Relaxed structures from a DFT study of gaseous Zn(MeCp); name: (methylcyclopentadienyl)zinc

They can include metastable forms and fragments. An ion may have rearranged or come apart. Learned potentials proposed many of the starting structures.

The neutral form of Zn(MeCp) (6 C, 7 H and 1 Zn atoms, doublet), relaxed in ωB97X-D3(BJ):
14
pbc="F F F"
Zn -1.37 -0.29 -1.405
C 0.613 0.683 -0.77
C -0.086 0.318 0.42
C -0.515 1.247 1.523
C -0.22 -1.103 0.411
C 0.402 -1.61 -0.769
C 0.918 -0.505 -1.5
H 0.889 1.7 -1.054
H 0.289 1.365 2.268
H -0.757 2.248 1.134
H -1.402 0.863 2.05
H -0.695 -1.699 1.192
H 0.477 -2.66 -1.054
H 1.458 -0.555 -2.446

The cation of Zn(MeCp) (6 C, 7 H and 1 Zn atoms, charge +1, singlet), relaxed in ωB97X-D3(BJ):
14
pbc="F F F"
Zn -1.228 -0.314 -1.336
C 0.574 0.698 -0.797
C -0.137 0.334 0.406
C -0.525 1.257 1.525
C -0.269 -1.105 0.398
C 0.384 -1.62 -0.78
C 0.905 -0.507 -1.518
H 0.875 1.71 -1.072
H 0.314 1.336 2.234
H -0.747 2.269 1.157
H -1.396 0.88 2.079
H -0.72 -1.702 1.192
H 0.491 -2.673 -1.044
H 1.48 -0.562 -2.443

The anion of Zn(MeCp) (6 C, 7 H and 1 Zn atoms, charge -1, singlet), relaxed in ωB97X-D3(BJ):
14
pbc="F F F"
Zn -1.811 -0.204 -1.579
C 0.671 0.675 -0.738
C -0.018 0.3 0.446
C -0.492 1.229 1.534
C -0.149 -1.114 0.432
C 0.46 -1.61 -0.754
C 0.967 -0.503 -1.478
H 0.918 1.7 -1.031
H 0.271 1.384 2.321
H -0.749 2.221 1.126
H -1.397 0.834 2.028
H -0.645 -1.713 1.202
H 0.504 -2.657 -1.064
H 1.471 -0.544 -2.447
